Relaxed structures: P-3m1 Ag2F(01-11) on P21/m HfSe3(001)

6 cells of Ag2F(01-11) on 6 of HfSe3(001), with [2-1-10] along [1-20]; the film is strained by +4.9% and +2.5% in the plane and −4.1% along its normal. The learned potential PET-MAD placed the film on the substrate, for up to three pairs of terminations. DFT then relaxed up to 6 Å on each side of the interface, with the rest of the substrate held and the rest of the film rigid, and the same atoms of each slab alone.

The interface (60 Ag, 30 F, 36 Hf and 108 Se atoms), relaxed in r2SCAN+rVV10:
234
Lattice="7.4461 5.3766 0 -7.4461 10.7531 0 0 0 50.4" pbc="T T F"
Se 0.925 2.143 6.897
Se -2.791 5.163 6.875
Se 0.932 5.163 6.875
Se 4.656 5.163 6.875
Se -2.799 7.519 6.897
Se 0.925 7.519 6.897
Se 4.648 7.519 6.897
Se -6.514 10.54 6.875
Se -2.791 10.54 6.875
Se 0.932 10.54 6.875
Se -2.798 12.896 6.897
Se 0.925 12.896 6.897
Hf -0.933 6.336 8.497
Hf 2.79 6.336 8.497
Hf 6.513 6.336 8.497
Hf -4.657 11.713 8.497
Hf -0.933 11.713 8.497
Hf 2.79 11.713 8.497
Se -0.93 3.65 9.487
Se 2.793 3.65 9.487
Se -4.654 9.026 9.487
Se -0.93 9.026 9.487
Se 2.792 9.026 9.487
Se -0.93 14.403 9.487
Se 0.93 0.956 10.467
Se -2.793 6.333 10.467
Se 0.93 6.333 10.467
Se 4.653 6.333 10.467
Se -2.793 11.709 10.467
Se 0.93 11.709 10.467
Hf 0.931 3.645 11.454
Hf 4.654 3.645 11.454
Hf -2.792 9.022 11.454
Hf 0.931 9.022 11.454
Hf 4.654 9.022 11.454
Hf 0.931 14.398 11.454
Se -0.931 2.452 13.051
Se 2.792 2.452 13.051
Se -0.931 4.816 13.083
Se 2.792 4.816 13.083
Se 6.515 4.816 13.083
Se -4.654 7.828 13.051
Se -0.931 7.828 13.051
Se 2.792 7.828 13.051
Se -4.654 10.192 13.083
Se -0.931 10.192 13.083
Se 2.792 10.192 13.083
Se -0.931 13.205 13.051
Se 0.931 1.014 16.294
Se 0.931 3.378 16.326
Se 4.654 3.378 16.326
Se -2.792 6.39 16.294
Se 0.931 6.39 16.294
Se 4.654 6.39 16.294
Se -2.792 8.754 16.326
Se 0.931 8.754 16.326
Se 4.654 8.754 16.326
Se -2.792 11.767 16.294
Se 0.931 11.767 16.294
Se 0.931 14.131 16.326
Hf -0.931 2.184 17.924
Hf 2.792 2.184 17.924
Hf -4.654 7.561 17.924
Hf -0.931 7.561 17.924
Hf 2.792 7.561 17.924
Hf -0.931 12.937 17.924
Se -0.931 4.875 18.903
Se 2.792 4.875 18.903
Se 6.515 4.876 18.903
Se -4.654 10.252 18.903
Se -0.931 10.252 18.903
Se 2.792 10.252 18.903
Se 0.931 2.185 19.89
Se -2.792 7.561 19.89
Se 0.931 7.561 19.89
Se 4.654 7.561 19.89
Se -2.792 12.938 19.89
Se 0.931 12.938 19.89
Hf -2.792 4.876 20.869
Hf 0.931 4.876 20.869
Hf 4.654 4.876 20.869
Hf -6.515 10.253 20.869
Hf -2.792 10.253 20.869
Hf 0.931 10.253 20.869
Se -0.931 3.683 22.467
Se 2.792 3.683 22.467
Se -0.931 6.047 22.499
Se 2.792 6.047 22.499
Se 6.515 6.047 22.499
Se -4.654 9.059 22.467
Se -0.931 9.059 22.467
Se 2.792 9.059 22.467
Se -4.654 11.423 22.499
Se -0.931 11.423 22.499
Se 2.792 11.423 22.499
Se -0.931 14.436 22.467
Se 0.931 2.244 25.709
Se -2.792 4.609 25.741
Se 0.931 4.609 25.741
Se 4.654 4.609 25.741
Se -2.792 7.621 25.709
Se 0.931 7.621 25.709
Se 4.654 7.621 25.709
Se -6.515 9.985 25.741
Se -2.792 9.985 25.741
Se 0.931 9.985 25.741
Se -2.792 12.998 25.709
Se 0.931 12.998 25.709
Hf -0.931 3.415 27.339
Hf 2.792 3.415 27.339
Hf -4.654 8.792 27.339
Hf -0.931 8.792 27.339
Hf 2.792 8.792 27.339
Hf -0.931 14.168 27.339
Se -0.933 6.113 28.332
Se 2.794 6.103 28.339
Se 6.512 6.101 28.338
Se -4.652 11.487 28.344
Se -0.932 11.48 28.349
Se 2.79 11.478 28.344
Se 0.935 3.417 29.3
Se 4.651 3.414 29.294
Se -2.791 8.797 29.297
Se 0.931 8.793 29.295
Se 4.651 8.791 29.302
Se 0.93 14.165 29.293
Hf 0.926 0.726 30.301
Hf -2.785 6.104 30.302
Hf 0.923 6.101 30.304
Hf 4.654 6.117 30.313
Hf -2.795 11.479 30.324
Hf 0.933 11.485 30.324
Se 6.519 4.778 31.837
Se -0.914 2.048 31.876
Se 2.793 2.044 31.907
Se -0.93 4.814 31.857
Se 2.835 4.822 31.868
Se -4.626 7.425 31.853
Se -0.94 7.412 31.855
Se 2.737 7.38 31.878
Se -4.706 10.174 31.87
Se -0.921 10.202 31.881
Se 2.8 10.15 31.899
Se -0.937 12.769 31.852
Ag 1.184 10.591 34.327
Ag 1.127 2.516 34.356
Ag 3.678 4.375 34.437
Ag 6.257 6.094 34.361
Ag -3.777 7.01 34.416
Ag -1.15 8.843 34.402
F 1.241 5.131 34.528
Ag -1.084 5.904 34.527
Ag 1.481 7.616 34.5
Ag 3.901 9.443 34.5
F -3.466 9.521 34.521
Ag -5.964 10.277 34.49
Ag -3.616 12.118 34.476
F 1.179 13.197 34.503
Ag -1.131 13.946 34.544
F -1.255 3.472 34.623
F 3.949 6.953 34.563
F -1.344 11.546 34.666
Ag -0.712 2.545 36.647
Ag 1.764 4.324 36.648
Ag 1.778 12.399 36.631
Ag 4.316 6.135 36.676
Ag -3.131 8.822 36.681
Ag 1.933 9.46 36.745
Ag -0.693 10.628 36.651
F -0.601 5.187 36.812
Ag -2.992 5.885 36.776
F 1.93 6.869 36.768
Ag -0.466 7.679 36.772
F 4.295 8.77 36.809
F -5.536 9.549 36.758
F -3.19 11.439 36.798
Ag -5.531 12.131 36.75
F -0.595 13.24 36.823
Ag -3.007 13.936 36.775
Ag -0.486 15.735 36.763
Ag -0.141 4.452 38.935
Ag 2.341 6.244 38.935
Ag 4.823 8.037 38.935
Ag -5.105 8.933 38.935
Ag -2.623 10.725 38.935
Ag -0.141 12.517 38.935
Ag -0.011 1.428 39.044
Ag 2.471 3.22 39.044
Ag 4.953 5.013 39.044
F -2.555 5.176 38.992
F -0.073 6.968 38.992
Ag -2.493 7.701 39.044
F 2.41 8.761 38.992
Ag -0.011 9.493 39.044
Ag 2.471 11.285 39.044
F -5.037 11.449 38.992
F -2.555 13.241 38.992
F -0.073 15.033 38.992
F 0.446 0.787 41.215
F 2.928 2.579 41.215
F 5.41 4.371 41.215
Ag -2.079 4.466 41.174
Ag 0.403 6.258 41.174
F -2.036 7.059 41.215
Ag 2.885 8.05 41.174
F 0.446 8.851 41.215
F 2.928 10.644 41.215
Ag -4.561 10.739 41.174
Ag -2.079 12.531 41.174
Ag 0.403 14.323 41.174
Ag 0.571 3.292 41.331
Ag 3.053 5.085 41.331
Ag 5.535 6.877 41.331
Ag -4.394 7.773 41.331
Ag -1.912 9.565 41.331
Ag 0.571 11.357 41.331
Ag -1.501 6.255 43.413
Ag 0.981 8.047 43.413
Ag 3.463 9.839 43.413
Ag -6.465 10.735 43.413
Ag -3.983 12.527 43.413
Ag -1.501 14.319 43.413
Ag -1.316 3.3 43.55
Ag 1.166 5.092 43.55
Ag 3.648 6.884 43.55
Ag -3.798 9.573 43.55
Ag -1.316 11.365 43.55
Ag 1.166 13.157 43.55
F 1.05 2.565 43.626
F 3.532 4.357 43.626
F 6.014 6.149 43.626
F -3.914 7.045 43.626
F -1.432 8.838 43.626
F 1.05 10.63 43.626

The strained slab of P-3m1 Ag2F(01-11) alone (60 Ag and 30 F atoms), relaxed in r2SCAN+rVV10:
90
Lattice="7.4461 5.3766 0 -7.4461 10.7531 0 0 0 22.4" pbc="T T F"
Ag 1.179 2.573 6.626
F -1.201 3.349 6.608
Ag 3.663 4.373 6.628
F 1.282 5.142 6.608
Ag 6.137 6.161 6.628
Ag -3.796 7.049 6.626
F 3.747 6.959 6.608
Ag -1.304 8.845 6.626
F -3.684 9.605 6.607
Ag 1.169 10.64 6.628
F -1.219 11.425 6.608
F 1.262 13.218 6.608
Ag -1.123 5.916 6.765
Ag 1.357 7.709 6.764
Ag 3.841 9.505 6.764
Ag -6.081 10.401 6.765
Ag -3.603 12.193 6.765
Ag -1.121 13.987 6.764
Ag -0.72 2.604 8.86
Ag 1.763 4.396 8.859
Ag 4.243 6.192 8.857
Ag -3.204 8.873 8.86
Ag -0.724 10.668 8.858
Ag 1.757 12.46 8.858
Ag 1.931 1.448 8.999
Ag 4.412 3.242 9
Ag 6.893 5.033 8.999
F -0.625 5.125 8.979
Ag -3.036 5.928 8.999
F 1.856 6.919 8.981
Ag -0.552 7.72 8.999
F 4.337 8.714 8.982
Ag 1.927 9.513 9
F -5.594 9.603 8.98
F -3.112 11.393 8.979
F -0.632 13.19 8.982
Ag -0.14 4.463 11.147
Ag 2.342 6.255 11.147
Ag 4.824 8.047 11.147
Ag -5.104 8.943 11.147
Ag -2.622 10.736 11.147
Ag -0.14 12.528 11.147
F -2.553 5.187 11.204
F -0.071 6.979 11.204
F 2.411 8.771 11.204
F -5.035 11.46 11.204
F -2.553 13.252 11.204
F -0.071 15.044 11.204
Ag -0.01 1.439 11.255
Ag 2.472 3.231 11.255
Ag 4.954 5.023 11.255
Ag -2.492 7.712 11.255
Ag -0.01 9.504 11.255
Ag 2.472 11.296 11.255
F 0.448 0.797 13.427
F 2.929 2.59 13.427
F 5.412 4.382 13.427
Ag -2.078 4.477 13.386
Ag 0.404 6.269 13.386
F -2.035 7.07 13.427
Ag 2.886 8.061 13.386
F 0.447 8.862 13.427
Ag -4.56 10.749 13.386
F 2.929 10.654 13.427
Ag -2.078 12.541 13.386
Ag 0.404 14.334 13.386
Ag 0.572 3.303 13.542
Ag 3.054 5.095 13.542
Ag 5.536 6.887 13.542
Ag -4.393 7.783 13.542
Ag -1.91 9.576 13.542
Ag 0.572 11.368 13.542
Ag -1.5 6.265 15.625
Ag 0.983 8.058 15.625
Ag 3.465 9.85 15.625
Ag -6.464 10.746 15.625
Ag -3.982 12.538 15.625
Ag -1.499 14.33 15.625
F 1.051 2.576 15.838
Ag -1.315 3.311 15.761
F 3.533 4.368 15.838
Ag 1.167 5.103 15.761
F 6.015 6.16 15.838
Ag 3.649 6.895 15.761
F -3.913 7.056 15.838
F -1.431 8.848 15.838
Ag -3.797 9.583 15.761
F 1.051 10.64 15.838
Ag -1.315 11.375 15.761
Ag 1.167 13.168 15.761
